Relaxed structures from a DFT study of interstitial H in amorphous In-Ga-Zn oxide (In:Ga:Zn = 1:3:6)

They can include metastable forms and reference structures, such as a clean host or a free molecule. Learned potentials proposed many of the starting structures, and made any amorphous part.

A periodic cell (Ga21HIn7O84Zn42, charge +1), relaxed in r2SCAN:
155
Lattice="12.3828 0 0 0 12.3828 0 0 0 12.3828" pbc="T T T"
Zn 0.265 3.865 0.136
O 0.272 1.973 0.345
O 10.688 3.902 0.26
O 3.74 2.904 0.589
O 2.999 5.487 0.632
O 0.766 7.563 0.574
O 11.678 9.914 0.719
Zn 10.434 8.455 0.849
Ga 1.084 9.386 0.753
Ga 7.726 10.112 0.758
Ga 5.027 1.64 0.878
Zn 11.24 11.8 0.93
O 9.872 6.68 0.988
O 2.435 0.02 1.186
O 6.807 2.094 1.221
Ga 5.445 8.735 1.224
O 9.953 0.797 1.302
Zn 7.473 3.895 1.317
Zn 4.685 6.033 1.332
Zn 8.051 0.54 1.397
Ga 1.18 1.252 1.716
O 7.221 8.356 1.754
Zn 2.418 4.157 1.989
O 0.37 4.916 1.97
Zn 8.232 6.473 2.038
Zn 10.819 4.297 2.154
O 6.259 5.238 2.155
Ga 0.422 6.738 2.181
O 7.802 11.173 2.247
O 1.922 9.746 2.291
O 4.778 10.149 2.436
O 12.322 0.097 2.507
O 4.694 1.101 2.626
O 8.899 4.418 2.586
O 4.7 7.559 2.572
Zn 3.699 11.744 2.566
O 1.83 2.509 2.962
O 11.458 7.706 3.091
Zn 10.599 0.92 3.226
Zn 3.249 8.667 3.208
Zn 1.033 11.155 3.34
Zn 6.497 1.569 3.481
O 1.716 7.176 3.465
Zn 6.369 10.739 3.46
O 11.003 2.909 3.645
O 3.608 4.565 3.556
O 8.463 1.553 3.675
Zn 6.461 7.758 3.697
Zn 3.712 2.383 3.769
Ga 5.471 4.803 3.757
Ga 9.15 3.227 4.006
O 8.344 7.017 3.953
Ga 10.113 7.404 4.305
O 2.662 11.741 4.312
Zn 0.447 2.986 4.385
O 5.695 3.119 4.416
Zn 2.287 5.668 4.484
Zn 0.485 8.349 4.467
O 6.448 12.32 4.614
O 10.194 12.067 4.677
O 0.253 10.191 4.772
O 6.545 9.318 4.855
O 5.999 6.082 4.987
H 2.87 10.183 5.061
Zn 8.339 12.331 5.056
O 3.178 9.248 5.241
Ga 10.976 10.609 5.338
O 10.317 5.926 5.364
O 10.001 8.957 5.371
O 8.431 3.809 5.527
Ga 2.222 0.559 5.611
O 0.62 1.434 5.555
O 3.761 1.613 5.638
O 1.116 4.472 5.585
In 8.061 5.831 5.821
Zn 8.144 9.321 6.022
Zn 5.033 9.504 6.024
Zn 5.306 0.334 6.076
O 2.918 6.37 6.202
Zn 5.053 3.047 6.271
O 0.282 7.715 6.332
Zn 4.826 6.282 6.494
In 11.871 5.615 6.705
O 8.405 11.185 6.733
In 2.249 8.147 7.01
Ga 2.375 4.657 7.15
O 7.815 7.622 7.068
O 5.22 11.091 7.148
O 6.304 1.804 7.156
Zn 12.271 2.058 7.189
Zn 7.982 2.922 7.158
Zn 11.038 8.55 7.232
O 11.269 10.509 7.202
O 4.302 4.465 7.33
O 4.841 8.048 7.368
O 2.2 12.311 7.395
O 7.434 4.886 7.74
O 11.402 3.705 7.797
Zn 0.621 11.156 7.782
Zn 9.979 12.06 7.889
O 9.27 1.685 7.974
O 10.59 6.814 8.037
O 1.778 3 8.096
Zn 7.037 11.089 8.091
O 1.167 5.677 8.163
Ga 6.458 7.976 8.305
O 2.07 9.745 8.314
O 11.941 0.461 8.385
Zn 3.769 11.274 8.397
Ga 2.498 1.411 8.589
Zn 8.851 5.971 8.667
O 4.185 0.927 8.877
Zn 5.737 4.67 8.901
Ga 5.88 1.514 8.959
Ga 10.135 2.827 9.111
O 7.115 9.444 9.174
In 0.412 4.23 9.467
O 5.981 6.694 9.567
O 9.293 11.307 9.562
O 6.684 12.347 9.637
Zn 11.479 7.247 9.7
O 6.303 3.028 9.815
O 9.391 4.385 9.788
O 11.127 9.067 9.799
In 9.002 9.268 10.133
O 1.757 0.803 10.19
Ga 12.297 0.863 10.191
O 11.643 2.587 10.227
Zn 2.683 9.31 10.165
O 4.073 10.776 10.305
O 4.333 4.907 10.409
O 8.785 7.098 10.378
O 2.786 7.449 10.513
Ga 8.436 0.167 10.553
Ga 4.435 6.73 10.654
O 9.094 1.846 10.838
Zn 7.87 3.416 10.782
O 11.955 5.836 10.786
Zn 11.869 10.299 10.995
O 1.615 4.288 11.183
Ga 5.795 11.399 11.198
Zn 7.113 6.657 11.348
O 11.517 12.123 11.357
O 1.537 10.205 11.512
In 9.895 5.525 11.607
Zn 1.511 6.368 11.602
In 2.813 12.044 11.581
Ga 3.382 4.124 11.708
O 4.784 0.37 11.968
O 7.787 4.918 12.042
O 7.571 11.885 12.025
O 5.383 7.185 12.213
O 9.14 9.488 12.192
O 6.041 9.867 12.237
Zn 10.567 1.99 12.273

A periodic cell (Ga21HIn7O84Zn42, charge +1), relaxed in HSE06:
155
Lattice="12.3828 0 0 0 12.3828 0 0 0 12.3828" pbc="T T T"
Zn 0.259 3.861 0.122
O 0.273 1.973 0.348
O 10.687 3.897 0.258
O 3.749 2.916 0.584
O 3.009 5.489 0.623
O 0.769 7.561 0.582
O 11.676 9.911 0.722
Zn 10.412 8.464 0.833
Ga 1.078 9.381 0.755
Ga 7.713 10.115 0.755
Ga 5.017 1.641 0.885
Zn 11.255 11.81 0.93
O 9.856 6.688 0.964
O 2.429 0.022 1.179
O 6.795 2.089 1.242
Ga 5.449 8.745 1.228
O 9.954 0.797 1.304
Zn 7.465 3.893 1.32
Zn 4.694 6.05 1.322
Zn 8.055 0.537 1.383
Ga 1.182 1.256 1.716
O 7.217 8.368 1.759
Zn 2.431 4.161 1.988
O 0.379 4.911 1.957
Zn 8.248 6.458 2.048
Zn 10.829 4.269 2.151
O 6.254 5.235 2.161
Ga 0.428 6.726 2.179
O 7.795 11.176 2.235
O 1.917 9.749 2.284
O 4.773 10.155 2.43
O 12.327 0.104 2.506
O 4.683 1.098 2.624
O 8.906 4.41 2.582
O 4.699 7.572 2.561
Zn 3.687 11.747 2.57
O 1.833 2.508 2.96
O 11.45 7.66 3.098
Zn 10.592 0.92 3.228
Zn 3.246 8.675 3.201
Zn 1.027 11.154 3.344
Zn 6.496 1.576 3.483
O 1.714 7.172 3.462
Zn 6.369 10.74 3.453
O 3.603 4.58 3.557
O 8.467 1.563 3.689
O 11.002 2.912 3.656
Zn 6.465 7.761 3.691
Zn 3.714 2.381 3.77
Ga 5.463 4.806 3.756
Ga 9.151 3.234 4.009
O 8.346 7.005 3.956
Ga 10.11 7.385 4.317
O 2.65 11.737 4.324
Zn 0.455 2.981 4.39
O 5.676 3.123 4.411
Zn 0.465 8.338 4.449
Zn 2.289 5.679 4.501
O 6.451 12.323 4.606
O 10.192 12.055 4.67
O 6.54 9.319 4.849
O 0.232 10.177 4.752
O 5.994 6.077 4.986
H 2.873 10.187 5.058
Zn 8.34 12.335 5.058
O 3.179 9.257 5.242
Ga 10.969 10.604 5.334
O 10.312 5.926 5.391
O 10.001 8.95 5.363
O 8.419 3.821 5.518
Ga 2.228 0.558 5.622
O 0.636 1.443 5.57
O 3.764 1.603 5.635
O 1.118 4.479 5.597
In 8.049 5.831 5.822
Zn 8.142 9.316 6.009
Zn 5.037 9.505 6.034
Zn 5.323 0.334 6.076
O 2.909 6.386 6.221
Zn 5.041 3.041 6.271
O 0.284 7.706 6.318
Zn 4.817 6.288 6.49
In 11.872 5.611 6.713
O 8.403 11.179 6.729
In 2.232 8.165 6.981
O 7.822 7.614 7.056
O 6.304 1.812 7.158
Zn 12.282 2.057 7.207
Zn 7.986 2.93 7.154
Ga 2.366 4.66 7.158
Zn 11.039 8.539 7.202
O 11.273 10.504 7.191
O 5.229 11.096 7.153
O 4.289 4.468 7.32
O 4.87 8.046 7.364
O 2.204 12.314 7.405
O 7.442 4.895 7.737
O 11.411 3.71 7.804
Zn 0.622 11.155 7.784
Zn 9.98 12.051 7.894
O 9.283 1.699 7.97
O 10.602 6.815 8.034
O 1.779 2.999 8.112
Zn 7.049 11.08 8.105
O 1.156 5.667 8.166
Ga 6.476 7.962 8.301
O 2.058 9.727 8.303
O 11.949 0.455 8.396
Zn 3.788 11.3 8.406
Ga 2.494 1.411 8.602
Zn 8.866 5.964 8.67
O 4.184 0.946 8.876
Zn 5.733 4.669 8.899
Ga 5.88 1.517 8.956
Ga 10.147 2.829 9.109
O 7.141 9.424 9.164
In 0.409 4.238 9.473
O 5.985 6.691 9.565
O 9.27 11.306 9.558
O 6.674 12.351 9.641
Zn 11.461 7.246 9.702
O 6.309 3.028 9.803
O 9.401 4.379 9.792
O 11.114 9.066 9.829
In 9.004 9.267 10.138
O 1.761 0.792 10.198
Ga 12.303 0.864 10.197
O 11.654 2.585 10.218
Zn 2.677 9.314 10.156
O 4.064 10.789 10.31
O 4.341 4.911 10.419
O 8.799 7.092 10.378
O 2.805 7.457 10.522
Ga 8.428 0.167 10.55
Ga 4.447 6.731 10.658
O 9.094 1.837 10.835
Zn 7.878 3.411 10.768
O 11.949 5.834 10.788
Zn 11.869 10.299 11.015
O 1.616 4.293 11.178
Ga 5.787 11.414 11.21
Zn 7.123 6.642 11.339
O 11.516 12.127 11.354
O 1.539 10.2 11.519
In 9.896 5.514 11.61
Zn 1.526 6.375 11.606
In 2.809 12.037 11.588
Ga 3.379 4.13 11.705
O 4.77 0.374 11.975
O 7.794 4.904 12.039
O 7.56 11.892 12.018
O 5.398 7.193 12.206
O 9.121 9.499 12.185
O 6.03 9.879 12.24
Zn 10.566 1.985 12.272

A periodic cell (Ga21In7O84Zn42), relaxed in r2SCAN:
154
Lattice="12.3828 0 0 0 12.3828 0 0 0 12.3828" pbc="T T T"
Zn 0.265 3.864 0.163
O 10.679 3.898 0.257
O 0.275 1.974 0.363
O 3.762 2.908 0.571
O 2.989 5.487 0.646
O 0.753 7.56 0.578
O 11.7 9.908 0.715
Ga 5.073 1.666 0.82
Ga 1.11 9.379 0.765
Ga 7.732 10.117 0.759
Zn 10.457 8.451 0.877
Zn 11.256 11.793 0.921
O 9.868 6.676 0.998
O 2.453 0.036 1.139
O 6.858 2.123 1.071
Ga 5.441 8.753 1.239
O 9.957 0.786 1.287
Zn 7.462 3.922 1.33
Zn 8.051 0.558 1.39
Zn 4.661 6.066 1.357
Ga 1.193 1.236 1.727
O 7.222 8.368 1.763
Zn 2.416 4.172 2.006
O 0.342 4.92 1.971
Zn 8.22 6.51 2.043
Zn 10.797 4.315 2.148
O 6.238 5.248 2.168
Ga 0.409 6.741 2.192
O 7.805 11.19 2.243
O 1.949 9.736 2.297
O 4.808 10.187 2.429
O 12.323 0.08 2.492
Zn 3.74 11.778 2.505
O 4.765 1.141 2.578
O 8.886 4.433 2.597
O 4.69 7.597 2.582
O 1.827 2.529 2.948
O 11.442 7.739 3.076
Zn 10.616 0.913 3.208
Zn 3.286 8.753 3.345
Zn 1.079 11.152 3.348
Zn 6.491 1.567 3.51
O 1.69 7.149 3.472
Zn 6.388 10.742 3.477
O 8.441 1.556 3.64
O 10.99 2.902 3.629
O 3.598 4.568 3.572
Zn 6.436 7.761 3.724
Zn 3.698 2.327 3.76
Ga 5.453 4.803 3.77
Ga 9.143 3.221 3.996
O 8.339 7.028 3.963
O 2.61 12.068 4.089
Ga 10.117 7.415 4.306
Zn 0.436 3.001 4.378
O 5.697 3.122 4.427
Zn 2.284 5.677 4.514
Zn 0.533 8.387 4.454
O 6.444 12.324 4.639
O 10.183 12.081 4.673
O 0.247 10.218 4.766
O 6.549 9.326 4.87
O 5.993 6.078 5.002
Zn 8.333 12.326 5.063
O 3.216 9.107 5.248
Ga 10.97 10.62 5.331
O 10.32 5.933 5.362
O 9.996 8.968 5.369
O 8.443 3.801 5.528
Ga 2.204 0.593 5.583
O 0.592 1.46 5.561
O 1.092 4.468 5.595
O 3.764 1.636 5.665
In 8.063 5.828 5.821
Zn 8.137 9.313 6.029
Zn 4.946 9.513 5.966
Zn 5.285 0.334 6.097
Zn 5.052 3.06 6.28
O 2.902 6.313 6.256
O 0.287 7.719 6.319
Zn 4.812 6.301 6.51
In 11.883 5.62 6.704
O 8.413 11.182 6.74
In 2.292 8.221 6.889
O 7.84 7.611 7.083
O 5.228 11.078 7.144
O 6.308 1.806 7.161
Zn 12.245 2.071 7.19
Zn 7.983 2.923 7.164
Ga 2.373 4.661 7.184
Zn 11.054 8.546 7.214
O 11.27 10.508 7.194
O 4.319 4.458 7.368
O 4.872 8.047 7.393
O 2.196 12.314 7.352
O 7.448 4.879 7.742
O 11.377 3.701 7.814
Zn 0.631 11.148 7.754
Zn 9.981 12.05 7.89
O 9.264 1.675 7.978
O 10.596 6.816 8.034
O 1.778 2.996 8.104
Zn 7.022 11.072 8.079
O 1.133 5.653 8.193
Ga 6.474 7.977 8.312
O 2.081 9.762 8.307
O 11.938 0.453 8.369
Zn 3.749 11.232 8.363
Ga 2.506 1.399 8.556
Zn 8.86 5.969 8.67
O 4.187 0.905 8.861
Zn 5.741 4.667 8.906
Ga 5.878 1.508 8.96
Ga 10.115 2.816 9.13
O 7.142 9.442 9.183
In 0.392 4.212 9.485
O 6 6.691 9.584
O 9.32 11.304 9.575
O 6.695 12.341 9.627
Zn 11.51 7.238 9.681
O 6.301 3.019 9.823
O 9.379 4.379 9.803
O 11.15 9.057 9.804
Zn 2.679 9.294 10.143
In 9.028 9.266 10.145
O 1.76 0.788 10.157
Ga 12.3 0.843 10.169
O 11.635 2.563 10.236
O 4.085 10.761 10.289
O 4.334 4.913 10.417
O 8.794 7.099 10.382
Ga 8.44 0.161 10.546
O 2.79 7.445 10.541
Ga 4.445 6.735 10.66
O 9.095 1.841 10.831
Zn 7.856 3.404 10.82
O 11.947 5.834 10.797
Zn 11.904 10.281 11.002
O 1.607 4.286 11.195
Ga 5.802 11.384 11.182
Zn 7.116 6.668 11.355
O 11.542 12.108 11.35
O 1.558 10.188 11.513
In 2.828 12.04 11.547
In 9.892 5.53 11.61
Zn 1.503 6.365 11.612
Ga 3.377 4.134 11.712
O 4.801 0.368 11.94
O 7.784 4.933 12.047
O 7.58 11.869 12.015
O 5.383 7.188 12.224
O 9.153 9.476 12.21
O 6.046 9.861 12.235
Zn 10.585 1.983 12.269

A periodic cell (Ga21In7O84Zn42), relaxed in HSE06:
154
Lattice="12.3828 0 0 0 12.3828 0 0 0 12.3828" pbc="T T T"
Zn 0.258 3.861 0.147
O 10.676 3.895 0.253
O 0.275 1.976 0.366
O 3.769 2.917 0.566
O 2.999 5.488 0.637
O 0.757 7.559 0.585
O 11.699 9.906 0.721
Ga 5.061 1.664 0.831
Ga 1.105 9.373 0.768
Ga 7.719 10.119 0.758
Zn 10.437 8.46 0.861
Zn 11.272 11.806 0.921
O 9.851 6.686 0.971
O 2.445 0.04 1.131
O 6.841 2.116 1.115
Ga 5.443 8.764 1.245
O 9.958 0.788 1.29
Zn 7.456 3.922 1.328
Zn 4.67 6.083 1.348
Zn 8.056 0.553 1.375
Ga 1.194 1.242 1.727
O 7.219 8.377 1.766
Zn 2.428 4.178 2.008
O 0.349 4.915 1.957
Zn 8.234 6.501 2.05
Zn 10.807 4.284 2.145
O 6.233 5.245 2.171
Ga 0.411 6.73 2.188
O 7.798 11.191 2.232
O 1.944 9.74 2.292
O 4.804 10.194 2.423
O 12.326 0.09 2.491
Zn 3.723 11.78 2.51
O 4.751 1.134 2.579
O 8.893 4.424 2.591
O 4.689 7.608 2.572
O 1.831 2.529 2.947
O 11.432 7.696 3.081
Zn 10.608 0.913 3.212
Zn 3.284 8.761 3.341
Zn 1.072 11.153 3.352
Zn 6.49 1.574 3.508
O 1.683 7.144 3.468
Zn 6.386 10.745 3.47
O 10.99 2.906 3.64
O 3.594 4.588 3.572
O 8.447 1.566 3.659
Zn 6.438 7.761 3.72
Zn 3.7 2.321 3.76
Ga 5.446 4.805 3.767
Ga 9.144 3.228 3.998
O 8.341 7.015 3.966
O 2.598 12.063 4.103
Ga 10.113 7.397 4.316
Zn 0.445 2.999 4.383
O 5.678 3.126 4.419
Zn 0.506 8.372 4.436
Zn 2.288 5.69 4.53
O 6.448 12.328 4.631
O 0.227 10.202 4.746
O 10.182 12.068 4.668
O 6.548 9.327 4.862
O 5.99 6.072 5
Zn 8.334 12.334 5.067
O 3.23 9.097 5.25
Ga 10.965 10.613 5.327
O 10.315 5.935 5.389
O 9.998 8.961 5.361
O 8.433 3.814 5.519
Ga 2.207 0.596 5.59
O 0.605 1.473 5.575
O 1.093 4.477 5.606
O 3.767 1.627 5.662
In 8.053 5.827 5.822
Zn 8.137 9.308 6.017
Zn 4.957 9.506 5.981
Zn 5.299 0.332 6.095
Zn 5.042 3.052 6.278
O 2.892 6.327 6.277
O 0.29 7.71 6.307
Zn 4.803 6.308 6.504
In 11.884 5.617 6.711
O 8.411 11.177 6.738
In 2.276 8.234 6.864
O 7.849 7.603 7.072
O 5.233 11.082 7.149
O 6.308 1.813 7.162
Zn 12.258 2.07 7.209
Zn 7.987 2.93 7.16
Ga 2.366 4.666 7.19
Zn 11.055 8.535 7.184
O 11.276 10.503 7.184
O 4.307 4.459 7.357
O 4.903 8.042 7.393
O 2.197 12.32 7.359
O 7.456 4.888 7.739
O 11.388 3.707 7.821
Zn 0.634 11.149 7.755
Zn 9.982 12.039 7.896
O 9.277 1.69 7.973
O 10.608 6.817 8.032
O 1.781 2.997 8.118
Zn 7.029 11.064 8.091
O 1.124 5.645 8.195
Ga 6.495 7.961 8.31
O 2.078 9.748 8.296
O 11.945 0.449 8.381
Zn 3.759 11.249 8.369
Ga 2.502 1.4 8.567
Zn 8.874 5.966 8.672
O 4.185 0.92 8.859
Zn 5.733 4.664 8.901
Ga 5.877 1.508 8.955
Ga 10.13 2.82 9.124
O 7.168 9.423 9.173
In 0.392 4.22 9.489
O 6.004 6.687 9.584
O 9.302 11.303 9.574
O 6.686 12.344 9.631
Zn 11.493 7.237 9.684
O 6.306 3.018 9.81
O 9.39 4.375 9.803
O 11.137 9.056 9.836
Zn 2.675 9.298 10.137
O 1.764 0.778 10.165
Ga 12.307 0.847 10.175
O 11.646 2.564 10.226
In 9.03 9.266 10.151
O 4.077 10.775 10.295
O 4.338 4.916 10.424
O 8.807 7.096 10.382
Ga 8.431 0.162 10.543
O 2.809 7.452 10.546
Ga 4.456 6.734 10.665
O 9.095 1.834 10.828
Zn 7.865 3.403 10.796
O 11.941 5.832 10.799
Zn 11.904 10.281 11.022
O 1.608 4.292 11.19
Ga 5.794 11.398 11.194
Zn 7.124 6.653 11.346
O 11.544 12.114 11.348
O 1.56 10.184 11.521
In 9.893 5.52 11.611
Zn 1.521 6.373 11.616
In 2.824 12.035 11.553
Ga 3.375 4.139 11.71
O 4.788 0.373 11.947
O 7.791 4.919 12.04
O 7.569 11.876 12.008
O 5.396 7.195 12.218
O 9.135 9.488 12.204
O 6.037 9.873 12.238
Zn 10.582 1.981 12.267

A periodic cell (Ga21HIn7O84Zn42, charge +1), relaxed in r2SCAN:
155
Lattice="12.3828 0 0 0 12.3828 0 0 0 12.3828" pbc="T T T"
Zn 0.258 3.886 0.131
O 0.262 1.992 0.335
O 10.683 3.919 0.255
O 3.741 2.898 0.581
O 2.995 5.486 0.634
O 0.77 7.568 0.579
Ga 1.123 9.382 0.747
O 11.716 9.927 0.748
Ga 7.744 10.103 0.756
Ga 5.027 1.641 0.876
Zn 10.463 8.465 0.868
Zn 11.235 11.809 0.921
O 9.884 6.689 0.99
O 2.406 0.019 1.165
Ga 5.453 8.734 1.224
O 9.955 0.81 1.295
O 6.801 2.095 1.25
Zn 7.465 3.907 1.314
Zn 4.672 6.05 1.343
Zn 8.056 0.537 1.381
Ga 1.173 1.276 1.7
O 7.233 8.355 1.75
Zn 2.405 4.175 1.996
O 0.366 4.922 1.97
Zn 8.239 6.49 2.038
Zn 10.809 4.317 2.147
O 6.248 5.241 2.154
Ga 0.42 6.743 2.184
O 7.836 11.172 2.24
O 2.002 9.774 2.262
O 4.83 10.165 2.428
Zn 3.729 11.708 2.423
O 12.323 0.125 2.504
O 4.67 1.078 2.618
O 8.892 4.432 2.583
O 4.7 7.579 2.578
O 1.831 2.511 2.959
O 11.452 7.718 3.085
Zn 10.587 0.937 3.222
Zn 0.98 11.113 3.245
Zn 3.27 8.68 3.316
Zn 6.503 1.574 3.463
O 1.709 7.182 3.466
Zn 6.414 10.741 3.464
O 11.001 2.928 3.639
O 3.603 4.576 3.555
O 8.473 1.567 3.676
Zn 3.722 2.398 3.745
Zn 6.457 7.765 3.707
Ga 5.468 4.812 3.758
Ga 9.149 3.245 4.005
O 8.343 7.023 3.957
Ga 10.113 7.413 4.308
O 2.656 11.707 4.347
Zn 0.441 3.011 4.377
O 5.68 3.116 4.401
Zn 2.292 5.684 4.497
Zn 0.483 8.356 4.468
O 6.463 12.335 4.602
O 0.239 10.207 4.718
O 10.203 12.088 4.683
H 2.833 10.793 4.779
O 6.566 9.328 4.859
O 5.995 6.085 4.992
Zn 8.349 12.351 5.064
O 3.199 9.299 5.214
Ga 10.977 10.621 5.331
O 10.322 5.933 5.364
O 10.006 8.968 5.37
O 0.613 1.44 5.536
O 8.415 3.821 5.521
O 3.766 1.596 5.604
O 1.112 4.479 5.584
Ga 2.213 0.603 5.66
In 8.058 5.843 5.825
Zn 8.15 9.326 6.03
Zn 4.993 9.527 5.968
Zn 5.337 0.337 6.077
O 2.908 6.371 6.221
Zn 5.042 3.055 6.26
O 0.301 7.738 6.331
Zn 4.817 6.303 6.498
In 11.881 5.631 6.705
O 8.414 11.197 6.735
In 2.31 8.267 6.868
O 7.832 7.625 7.083
O 5.233 11.1 7.142
O 6.292 1.817 7.152
Zn 12.272 2.065 7.185
Zn 7.975 2.938 7.159
Ga 2.371 4.683 7.161
Zn 11.059 8.56 7.227
O 11.285 10.517 7.19
O 4.3 4.466 7.33
O 4.859 8.069 7.359
O 2.201 12.332 7.407
O 7.436 4.893 7.744
O 11.391 3.7 7.788
Zn 0.627 11.156 7.805
Zn 9.98 12.063 7.885
O 9.253 1.69 7.976
O 10.6 6.828 8.036
O 1.776 2.997 8.085
Zn 7.038 11.088 8.088
O 1.14 5.662 8.176
Ga 6.46 7.993 8.304
O 2.088 9.779 8.302
O 11.941 0.464 8.38
Zn 3.777 11.265 8.386
Ga 2.507 1.426 8.613
Zn 8.854 5.992 8.664
O 4.187 0.927 8.903
Zn 5.735 4.68 8.897
Ga 5.882 1.519 8.958
Ga 10.128 2.839 9.097
O 7.131 9.453 9.18
In 0.402 4.221 9.47
O 5.981 6.706 9.567
O 9.307 11.314 9.564
O 6.688 12.352 9.635
Zn 11.517 7.249 9.684
O 6.303 3.034 9.812
O 9.394 4.399 9.783
O 11.146 9.067 9.804
Zn 2.684 9.3 10.134
In 9.02 9.274 10.137
O 1.75 0.813 10.198
Ga 12.287 0.865 10.188
O 11.629 2.586 10.224
O 4.087 10.77 10.299
O 4.336 4.912 10.412
O 8.783 7.109 10.382
Ga 8.438 0.174 10.546
O 2.788 7.454 10.536
Ga 4.438 6.736 10.656
O 9.086 1.855 10.841
Zn 7.874 3.432 10.771
O 11.959 5.841 10.793
Zn 11.887 10.294 11.006
O 1.617 4.285 11.18
Ga 5.804 11.388 11.193
Zn 7.11 6.665 11.347
O 11.527 12.117 11.356
O 1.553 10.198 11.499
In 9.895 5.546 11.601
Zn 1.51 6.368 11.602
In 2.818 12.036 11.558
Ga 3.383 4.128 11.709
O 4.785 0.339 11.997
O 7.787 4.925 12.04
O 7.577 11.887 12.019
O 5.383 7.186 12.218
O 9.176 9.502 12.199
O 6.062 9.856 12.229
Zn 10.559 2.01 12.266

A periodic cell (Ga21HIn7O84Zn42, charge +1), relaxed in HSE06:
155
Lattice="12.3828 0 0 0 12.3828 0 0 0 12.3828" pbc="T T T"
Zn 0.252 3.882 0.117
O 0.264 1.992 0.338
O 10.681 3.915 0.253
O 3.749 2.909 0.576
O 3.003 5.488 0.626
O 0.775 7.567 0.586
Ga 1.118 9.377 0.748
O 11.714 9.925 0.75
Zn 10.442 8.475 0.85
Ga 7.73 10.109 0.753
Ga 5.021 1.644 0.88
Zn 11.253 11.822 0.92
O 9.871 6.698 0.965
O 2.4 0.021 1.157
Ga 5.457 8.743 1.227
O 9.957 0.811 1.298
O 6.792 2.092 1.264
Zn 7.457 3.909 1.319
Zn 4.68 6.066 1.335
Zn 8.06 0.536 1.37
Ga 1.178 1.281 1.699
O 7.23 8.364 1.752
Zn 2.415 4.182 1.997
O 0.374 4.918 1.958
Zn 8.255 6.485 2.044
Zn 10.818 4.291 2.144
O 6.239 5.237 2.159
Ga 0.423 6.734 2.183
O 7.827 11.175 2.228
O 1.996 9.78 2.256
O 4.827 10.172 2.418
Zn 3.724 11.712 2.417
O 12.331 0.132 2.502
O 4.661 1.078 2.613
O 8.898 4.426 2.58
O 4.699 7.591 2.569
O 1.834 2.512 2.956
O 11.444 7.673 3.093
Zn 10.582 0.938 3.224
Zn 3.265 8.688 3.31
Zn 0.977 11.114 3.25
Zn 6.501 1.581 3.467
O 1.706 7.179 3.463
Zn 6.411 10.743 3.458
O 11.001 2.931 3.65
O 3.597 4.589 3.558
O 8.476 1.577 3.687
Zn 3.723 2.395 3.746
Zn 6.459 7.766 3.702
Ga 5.458 4.814 3.758
Ga 9.15 3.251 4.007
O 8.344 7.012 3.96
Ga 10.109 7.396 4.319
Zn 0.45 3.007 4.382
O 5.662 3.12 4.397
O 2.642 11.703 4.362
Zn 2.293 5.696 4.513
Zn 0.463 8.345 4.453
O 6.466 12.338 4.595
O 0.218 10.192 4.699
O 10.2 12.074 4.672
H 2.829 10.796 4.784
O 6.559 9.329 4.852
O 5.991 6.078 4.992
Zn 8.351 12.354 5.064
O 3.201 9.298 5.216
Ga 10.969 10.614 5.327
O 10.317 5.936 5.392
O 10.006 8.96 5.364
O 8.406 3.832 5.513
O 0.628 1.449 5.55
O 3.768 1.585 5.601
O 1.113 4.486 5.595
Ga 2.218 0.603 5.673
In 8.047 5.842 5.825
Zn 8.146 9.32 6.017
Zn 4.996 9.522 5.98
Zn 5.352 0.335 6.077
O 2.899 6.386 6.24
Zn 5.03 3.046 6.261
O 0.305 7.73 6.319
Zn 4.807 6.309 6.494
In 11.883 5.628 6.713
O 8.412 11.191 6.731
In 2.296 8.28 6.846
O 7.837 7.616 7.07
O 5.239 11.102 7.146
O 6.292 1.822 7.154
Zn 12.289 2.067 7.205
Zn 7.979 2.944 7.155
Ga 2.365 4.688 7.166
Zn 11.059 8.548 7.197
O 11.29 10.513 7.18
O 4.288 4.467 7.321
O 4.886 8.064 7.359
O 2.203 12.338 7.418
O 7.445 4.901 7.74
O 11.402 3.707 7.796
Zn 0.628 11.155 7.806
Zn 9.982 12.053 7.891
O 9.266 1.704 7.973
O 10.611 6.829 8.034
O 1.776 2.995 8.1
Zn 7.047 11.079 8.1
O 1.133 5.654 8.178
Ga 6.478 7.978 8.301
O 2.082 9.764 8.29
O 11.949 0.46 8.391
Zn 3.789 11.283 8.392
Ga 2.504 1.427 8.626
Zn 8.868 5.986 8.666
O 4.186 0.943 8.899
Zn 5.731 4.677 8.895
Ga 5.882 1.52 8.955
Ga 10.142 2.844 9.094
O 7.157 9.432 9.169
In 0.402 4.231 9.476
O 5.985 6.701 9.566
O 9.286 11.312 9.561
O 6.679 12.355 9.639
Zn 11.499 7.249 9.687
O 6.311 3.034 9.798
O 9.403 4.393 9.787
O 11.133 9.066 9.835
Zn 2.679 9.304 10.127
In 9.022 9.272 10.142
O 1.755 0.804 10.207
Ga 12.295 0.868 10.193
O 11.641 2.586 10.215
O 4.077 10.783 10.305
O 4.343 4.915 10.422
O 8.797 7.103 10.382
Ga 8.43 0.173 10.544
O 2.806 7.46 10.54
Ga 4.448 6.735 10.66
O 9.087 1.845 10.838
Zn 7.881 3.425 10.759
O 11.954 5.84 10.794
Zn 11.887 10.294 11.025
O 1.618 4.291 11.175
Ga 5.795 11.403 11.204
Zn 7.118 6.649 11.338
O 11.527 12.123 11.352
O 1.555 10.194 11.506
In 9.895 5.534 11.604
Zn 1.525 6.377 11.606
In 2.814 12.03 11.563
Ga 3.38 4.134 11.707
O 4.772 0.343 12.003
O 7.793 4.912 12.037
O 7.565 11.893 12.013
O 5.395 7.194 12.212
O 9.157 9.513 12.192
O 6.052 9.868 12.232
Zn 10.557 2.006 12.264
